Relaxed structures from a DFT study of Mo(CH3NCH2)(N(CH3)2) adsorbed on Mo(111)

They can include metastable forms and reference structures, such as a clean host or a free molecule. Learned potentials proposed many of the starting structures, and made any amorphous part.

A slab (C4H11Mo85N2), relaxed in rev-vdW-DF2 with the first 42 atoms held:
102
Lattice="11.7814 0 0 -5.8907 10.203 0 0 0 27.5" pbc="T T F"
Mo 9.257 0.486 6
Mo 1.683 1.943 6
Mo 5.891 3.401 6
Mo -1.683 4.859 6
Mo 2.525 6.316 6
Mo 6.732 7.774 6
Mo -0.841 9.231 6
Mo 6.732 0.972 6.909
Mo -0.841 2.429 6.909
Mo 3.366 3.887 6.909
Mo 7.574 5.344 6.909
Mo 0 6.802 6.909
Mo 4.208 8.26 6.909
Mo -3.366 9.717 6.909
Mo 0 0 7.818
Mo 4.208 1.458 7.818
Mo 8.415 2.915 7.818
Mo 0.842 4.373 7.818
Mo 5.049 5.83 7.818
Mo -2.525 7.288 7.818
Mo 1.683 8.745 7.818
Mo 9.257 0.486 8.727
Mo 1.683 1.943 8.727
Mo 5.891 3.401 8.727
Mo -1.683 4.859 8.727
Mo 2.525 6.316 8.727
Mo 6.732 7.774 8.727
Mo -0.841 9.231 8.727
Mo 6.732 0.972 9.636
Mo -0.841 2.429 9.636
Mo 3.366 3.887 9.636
Mo 7.574 5.344 9.636
Mo 0 6.802 9.636
Mo 4.208 8.26 9.636
Mo -3.366 9.717 9.636
Mo 0 0 10.545
Mo 4.208 1.458 10.545
Mo 8.415 2.915 10.545
Mo 0.842 4.373 10.545
Mo 5.049 5.83 10.545
Mo -2.525 7.288 10.545
Mo 1.683 8.745 10.545
Mo 9.258 0.47 11.443
Mo 1.685 1.938 11.465
Mo 5.886 3.406 11.46
Mo -1.676 4.865 11.464
Mo 2.524 6.321 11.469
Mo 6.728 7.774 11.472
Mo -0.838 9.232 11.47
Mo 6.727 0.968 12.385
Mo -0.845 2.43 12.388
Mo 3.374 3.89 12.393
Mo 7.568 5.345 12.387
Mo -0.005 6.798 12.402
Mo 4.205 8.263 12.373
Mo -3.363 9.708 12.394
Mo 4.215 1.463 13.29
Mo 8.415 2.924 13.251
Mo 0.837 4.35 13.295
Mo 5.039 5.846 13.305
Mo -2.529 7.279 13.299
Mo 1.701 8.754 13.318
Mo 5.866 10.19 13.299
Mo 9.248 0.515 14.194
Mo 1.684 1.913 14.244
Mo 2.499 6.316 14.241
Mo 5.917 3.407 14.261
Mo -1.705 4.846 14.276
Mo 6.726 7.769 14.251
Mo -0.856 9.222 14.276
Mo 3.387 3.892 15.015
Mo 7.547 5.335 15.039
Mo -0.014 6.77 15.028
Mo -3.369 9.706 15.021
Mo 6.717 0.994 15.053
Mo -0.841 2.425 15.056
Mo 4.19 8.181 15.152
Mo 4.194 1.467 15.747
Mo 0.844 4.332 15.745
Mo -2.52 7.288 15.744
Mo 11.747 0.002 15.824
Mo 5.09 5.802 15.849
Mo 1.615 8.811 15.807
Mo 8.364 2.917 15.889
Mo 9.306 0.493 16.702
N 4.411 7.378 17.171
C 4.852 8.741 17.378
H 5.949 8.798 17.622
H 2.928 6.008 17.79
N 8.619 2.134 17.908
H -1.242 3.021 18.128
C 3.337 6.985 18.086
H 2.493 7.718 18.061
H 6.655 1.374 18.168
H 4.293 9.205 18.238
C 7.414 1.931 18.733
C 9.625 2.854 18.715
H 6.983 2.903 19.039
H 9.232 3.835 19.042
H 3.719 6.933 19.122
H 9.885 2.27 19.619
H 7.665 1.364 19.651

A slab (C4H11Mo85N2), relaxed in rev-vdW-DF2 with the first 42 atoms held:
102
Lattice="11.7814 0 0 -5.8907 10.203 0 0 0 27.5" pbc="T T F"
Mo 9.257 0.486 6
Mo 1.683 1.943 6
Mo 5.891 3.401 6
Mo -1.683 4.859 6
Mo 2.525 6.316 6
Mo 6.732 7.774 6
Mo -0.841 9.231 6
Mo 6.732 0.972 6.909
Mo -0.841 2.429 6.909
Mo 3.366 3.887 6.909
Mo 7.574 5.344 6.909
Mo 0 6.802 6.909
Mo 4.208 8.26 6.909
Mo -3.366 9.717 6.909
Mo 0 0 7.818
Mo 4.208 1.458 7.818
Mo 8.415 2.915 7.818
Mo 0.842 4.373 7.818
Mo 5.049 5.83 7.818
Mo -2.525 7.288 7.818
Mo 1.683 8.745 7.818
Mo 9.257 0.486 8.727
Mo 1.683 1.943 8.727
Mo 5.891 3.401 8.727
Mo -1.683 4.859 8.727
Mo 2.525 6.316 8.727
Mo 6.732 7.774 8.727
Mo -0.841 9.231 8.727
Mo 6.732 0.972 9.636
Mo -0.841 2.429 9.636
Mo 3.366 3.887 9.636
Mo 7.574 5.344 9.636
Mo 0 6.802 9.636
Mo 4.208 8.26 9.636
Mo -3.366 9.717 9.636
Mo 0 0 10.545
Mo 4.208 1.458 10.545
Mo 8.415 2.915 10.545
Mo 0.842 4.373 10.545
Mo 5.049 5.83 10.545
Mo -2.525 7.288 10.545
Mo 1.683 8.745 10.545
Mo 6.734 7.787 11.436
Mo 9.264 0.487 11.467
Mo 1.686 1.937 11.474
Mo 5.895 3.398 11.462
Mo -1.683 4.86 11.469
Mo 2.513 6.319 11.46
Mo -0.842 9.236 11.466
Mo 6.729 0.968 12.391
Mo -0.84 2.422 12.404
Mo 3.356 3.883 12.389
Mo 7.578 5.339 12.391
Mo -0.004 6.798 12.394
Mo 4.202 8.25 12.385
Mo -3.363 9.71 12.374
Mo 5.034 5.824 13.245
Mo 4.199 1.453 13.299
Mo 8.405 2.92 13.29
Mo 0.84 4.372 13.296
Mo -2.535 7.3 13.288
Mo 1.686 8.749 13.295
Mo 5.9 10.178 13.323
Mo 6.72 7.733 14.189
Mo 9.271 0.497 14.275
Mo 1.665 1.929 14.284
Mo 5.86 3.424 14.26
Mo -1.685 4.869 14.279
Mo 2.523 6.303 14.266
Mo -0.863 9.201 14.276
Mo 6.726 0.974 15.007
Mo -0.849 2.436 15.032
Mo 3.353 3.896 15.028
Mo -0.005 6.805 15.03
Mo 4.177 8.243 15.05
Mo 7.563 5.333 15.052
Mo -3.348 9.752 15.107
Mo 8.405 2.912 15.742
Mo 0.825 4.373 15.745
Mo 1.679 8.771 15.748
Mo 4.269 1.52 15.759
Mo 5.838 10.128 15.828
Mo 4.998 5.808 15.882
Mo -2.499 7.218 15.888
Mo 6.741 7.772 16.698
H -2.875 10.128 17.063
C -3.679 9.389 17.484
N -3.161 8.089 17.732
N 5.662 6.327 17.886
H 7.228 4.906 18.04
H 4.034 7.651 18.225
H -4.098 9.931 18.353
C 6.392 5.291 18.64
C 4.602 6.877 18.758
H 5.725 4.446 18.895
H 3.903 6.079 19.073
H -2.536 6.659 19.142
C -2.747 7.737 19.088
H -1.831 8.287 19.364
H 6.79 5.71 19.585
H 5.045 7.322 19.67
H -3.538 7.981 19.821

A slab (C4H11Mo85N2), relaxed in rev-vdW-DF2 with the first 42 atoms held:
102
Lattice="11.7814 0 0 -5.8907 10.203 0 0 0 27.5" pbc="T T F"
Mo 9.257 0.486 6
Mo 1.683 1.943 6
Mo 5.891 3.401 6
Mo -1.683 4.859 6
Mo 2.525 6.316 6
Mo 6.732 7.774 6
Mo -0.841 9.231 6
Mo 6.732 0.972 6.909
Mo -0.841 2.429 6.909
Mo 3.366 3.887 6.909
Mo 7.574 5.344 6.909
Mo 0 6.802 6.909
Mo 4.208 8.26 6.909
Mo -3.366 9.717 6.909
Mo 0 0 7.818
Mo 4.208 1.458 7.818
Mo 8.415 2.915 7.818
Mo 0.842 4.373 7.818
Mo 5.049 5.83 7.818
Mo -2.525 7.288 7.818
Mo 1.683 8.745 7.818
Mo 9.257 0.486 8.727
Mo 1.683 1.943 8.727
Mo 5.891 3.401 8.727
Mo -1.683 4.859 8.727
Mo 2.525 6.316 8.727
Mo 6.732 7.774 8.727
Mo -0.841 9.231 8.727
Mo 6.732 0.972 9.636
Mo -0.841 2.429 9.636
Mo 3.366 3.887 9.636
Mo 7.574 5.344 9.636
Mo 0 6.802 9.636
Mo 4.208 8.26 9.636
Mo -3.366 9.717 9.636
Mo 0 0 10.545
Mo 4.208 1.458 10.545
Mo 8.415 2.915 10.545
Mo 0.842 4.373 10.545
Mo 5.049 5.83 10.545
Mo -2.525 7.288 10.545
Mo 1.683 8.745 10.545
Mo -1.683 4.872 11.435
Mo 9.262 0.481 11.465
Mo 1.682 1.944 11.47
Mo 5.881 3.4 11.465
Mo 2.525 6.319 11.461
Mo 6.736 7.775 11.47
Mo -0.84 9.229 11.469
Mo -0.005 6.797 12.325
Mo 6.73 0.963 12.4
Mo -0.841 2.423 12.393
Mo 3.367 3.88 12.395
Mo 7.566 5.33 12.387
Mo 4.203 8.26 12.398
Mo -3.368 9.714 12.406
Mo 11.769 0.006 13.299
Mo 4.213 1.457 13.3
Mo 8.407 2.902 13.257
Mo 0.828 4.39 13.281
Mo 5.053 5.836 13.3
Mo -2.519 7.264 13.31
Mo 1.676 8.738 13.307
Mo -1.688 4.822 14.181
Mo 2.514 6.292 14.233
Mo 9.221 0.505 14.269
Mo 1.677 1.96 14.274
Mo 5.899 3.379 14.273
Mo 6.743 7.788 14.28
Mo -0.853 9.228 14.26
Mo 3.363 3.893 15.024
Mo 7.544 5.316 15.049
Mo 4.179 8.265 15.022
Mo -3.369 9.735 15.029
Mo 6.742 0.96 15.053
Mo -0.852 2.424 15.065
Mo 0.026 6.859 15.052
Mo 11.767 0.002 15.749
Mo 4.202 1.46 15.746
Mo 5.041 5.851 15.75
Mo -2.547 7.219 15.806
Mo 1.697 8.711 15.816
Mo 8.385 2.945 15.919
Mo 0.831 4.381 15.875
Mo -1.641 4.873 16.676
C 0.325 6.982 17.296
N 0.247 5.544 17.597
H 1.347 7.374 17.63
N 8.947 3.58 17.934
H -0.408 7.568 17.89
H 10.42 2.064 18.146
H 7.403 5.01 18.212
C 9.624 2.541 18.735
C 7.905 4.208 18.77
C 0.714 5.165 18.936
H 8.908 1.761 19.055
H 7.146 3.463 19.077
H 0.676 4.071 19.055
H 1.757 5.498 19.094
H -1.711 2.988 19.644
H 8.353 4.635 19.687
H 0.082 5.626 19.719

A slab (C4H11Mo85N2), relaxed in rev-vdW-DF2 with the first 42 atoms held:
102
Lattice="11.7814 0 0 -5.8907 10.203 0 0 0 27.5" pbc="T T F"
Mo 9.257 0.486 6
Mo 1.683 1.943 6
Mo 5.891 3.401 6
Mo -1.683 4.859 6
Mo 2.525 6.316 6
Mo 6.732 7.774 6
Mo -0.841 9.231 6
Mo 6.732 0.972 6.909
Mo -0.841 2.429 6.909
Mo 3.366 3.887 6.909
Mo 7.574 5.344 6.909
Mo 0 6.802 6.909
Mo 4.208 8.26 6.909
Mo -3.366 9.717 6.909
Mo 0 0 7.818
Mo 4.208 1.458 7.818
Mo 8.415 2.915 7.818
Mo 0.842 4.373 7.818
Mo 5.049 5.83 7.818
Mo -2.525 7.288 7.818
Mo 1.683 8.745 7.818
Mo 9.257 0.486 8.727
Mo 1.683 1.943 8.727
Mo 5.891 3.401 8.727
Mo -1.683 4.859 8.727
Mo 2.525 6.316 8.727
Mo 6.732 7.774 8.727
Mo -0.841 9.231 8.727
Mo 6.732 0.972 9.636
Mo -0.841 2.429 9.636
Mo 3.366 3.887 9.636
Mo 7.574 5.344 9.636
Mo 0 6.802 9.636
Mo 4.208 8.26 9.636
Mo -3.366 9.717 9.636
Mo 0 0 10.545
Mo 4.208 1.458 10.545
Mo 8.415 2.915 10.545
Mo 0.842 4.373 10.545
Mo 5.049 5.83 10.545
Mo -2.525 7.288 10.545
Mo 1.683 8.745 10.545
Mo 5.89 3.384 11.438
Mo 9.251 0.482 11.476
Mo 1.686 1.943 11.469
Mo -1.685 4.852 11.46
Mo 2.518 6.319 11.459
Mo 6.737 7.778 11.461
Mo -0.835 9.239 11.472
Mo 6.736 0.966 12.369
Mo -0.843 2.421 12.392
Mo 3.364 3.887 12.385
Mo 7.569 5.342 12.385
Mo -0.001 6.804 12.389
Mo 4.201 8.26 12.394
Mo -3.372 9.713 12.4
Mo 4.223 1.464 13.315
Mo 8.392 2.899 13.3
Mo 0.849 4.371 13.289
Mo 5.041 5.835 13.256
Mo -2.532 7.275 13.288
Mo 1.675 8.75 13.312
Mo 5.878 10.198 13.296
Mo 5.887 3.422 14.201
Mo -1.694 4.835 14.249
Mo 9.223 0.513 14.298
Mo 1.677 1.933 14.276
Mo 2.544 6.322 14.263
Mo 6.709 7.765 14.268
Mo -0.857 9.251 14.284
Mo -0.83 2.427 15.02
Mo 7.563 5.361 15.044
Mo -0.007 6.791 15.007
Mo 4.203 8.251 15.03
Mo -3.393 9.684 15.023
Mo 6.732 0.881 15.147
Mo 3.351 3.914 15.052
Mo 0.824 4.376 15.747
Mo -2.52 7.263 15.741
Mo 5.884 10.188 15.742
Mo 4.11 1.526 15.797
Mo 1.694 8.639 15.784
Mo 8.486 3.026 15.857
Mo 5.022 5.831 15.892
Mo 5.947 3.314 16.704
N 6.454 1.278 17.312
H 8.548 1.725 17.521
C 7.508 2.121 17.784
H 4.839 0.019 17.891
N 5.493 5.06 17.878
H 7.459 5.84 18.02
H 3.499 4.404 18.231
C 5.76 0.457 18.314
C 6.558 5.736 18.641
H 0.519 9.82 18.632
C 4.312 4.919 18.76
H 7.506 2.325 18.868
H 6.232 6.741 18.967
H 3.949 5.91 19.089
H 5.5 1.055 19.206
H 6.816 5.148 19.543
H 4.577 4.338 19.665

A slab (C4H11Mo85N2), relaxed in rev-vdW-DF2 with the first 42 atoms held:
102
Lattice="11.7814 0 0 -5.8907 10.203 0 0 0 27.5" pbc="T T F"
Mo 9.257 0.486 6
Mo 1.683 1.943 6
Mo 5.891 3.401 6
Mo -1.683 4.859 6
Mo 2.525 6.316 6
Mo 6.732 7.774 6
Mo -0.841 9.231 6
Mo 6.732 0.972 6.909
Mo -0.841 2.429 6.909
Mo 3.366 3.887 6.909
Mo 7.574 5.344 6.909
Mo 0 6.802 6.909
Mo 4.208 8.26 6.909
Mo -3.366 9.717 6.909
Mo 0 0 7.818
Mo 4.208 1.458 7.818
Mo 8.415 2.915 7.818
Mo 0.842 4.373 7.818
Mo 5.049 5.83 7.818
Mo -2.525 7.288 7.818
Mo 1.683 8.745 7.818
Mo 9.257 0.486 8.727
Mo 1.683 1.943 8.727
Mo 5.891 3.401 8.727
Mo -1.683 4.859 8.727
Mo 2.525 6.316 8.727
Mo 6.732 7.774 8.727
Mo -0.841 9.231 8.727
Mo 6.732 0.972 9.636
Mo -0.841 2.429 9.636
Mo 3.366 3.887 9.636
Mo 7.574 5.344 9.636
Mo 0 6.802 9.636
Mo 4.208 8.26 9.636
Mo -3.366 9.717 9.636
Mo 0 0 10.545
Mo 4.208 1.458 10.545
Mo 8.415 2.915 10.545
Mo 0.842 4.373 10.545
Mo 5.049 5.83 10.545
Mo -2.525 7.288 10.545
Mo 1.683 8.745 10.545
Mo 5.887 3.386 11.438
Mo 9.255 0.476 11.468
Mo 1.687 1.945 11.469
Mo -1.686 4.86 11.462
Mo 2.514 6.318 11.459
Mo 6.741 7.778 11.465
Mo -0.842 9.238 11.472
Mo 6.727 0.963 12.383
Mo -0.841 2.42 12.389
Mo 3.36 3.886 12.378
Mo 7.573 5.341 12.391
Mo -0.007 6.801 12.396
Mo 4.208 8.252 12.382
Mo -3.366 9.713 12.413
Mo 5.042 5.832 13.239
Mo 4.231 1.471 13.325
Mo 8.407 2.903 13.271
Mo 0.833 4.371 13.29
Mo -2.527 7.277 13.297
Mo 1.662 8.748 13.305
Mo 5.889 10.2 13.294
Mo 9.263 0.486 14.223
Mo 5.902 3.435 14.176
Mo 1.676 1.927 14.271
Mo -1.715 4.813 14.259
Mo 2.538 6.327 14.254
Mo 6.712 7.746 14.271
Mo -0.861 9.242 14.299
Mo -0.856 2.408 15.021
Mo 3.336 3.919 15.04
Mo -0.011 6.784 15.016
Mo 4.203 8.255 15.015
Mo -3.39 9.696 15.033
Mo 6.765 0.95 15.134
Mo 7.567 5.351 15.058
Mo 0.811 4.372 15.743
Mo -2.523 7.266 15.749
Mo 5.885 10.191 15.744
Mo 4.211 1.567 15.814
Mo 1.692 8.656 15.765
Mo 8.363 2.828 15.932
Mo 4.983 5.816 15.897
Mo 5.885 3.471 16.71
C 7.681 1.289 17.453
H 6.816 0.614 17.627
H 8.61 0.835 17.838
N 7.466 2.65 17.881
N 5.192 5.118 17.943
H 3.278 4.248 18.219
H 7.065 6.097 18.157
C 6.132 5.946 18.72
C 3.988 4.886 18.762
H 5.695 6.939 18.937
H 3.486 5.842 19.003
H 9.169 2.639 19.149
C 8.155 3.074 19.1
H 8.247 4.167 19.119
H 4.261 4.392 19.714
H 6.366 5.46 19.686
H 7.595 2.742 19.993
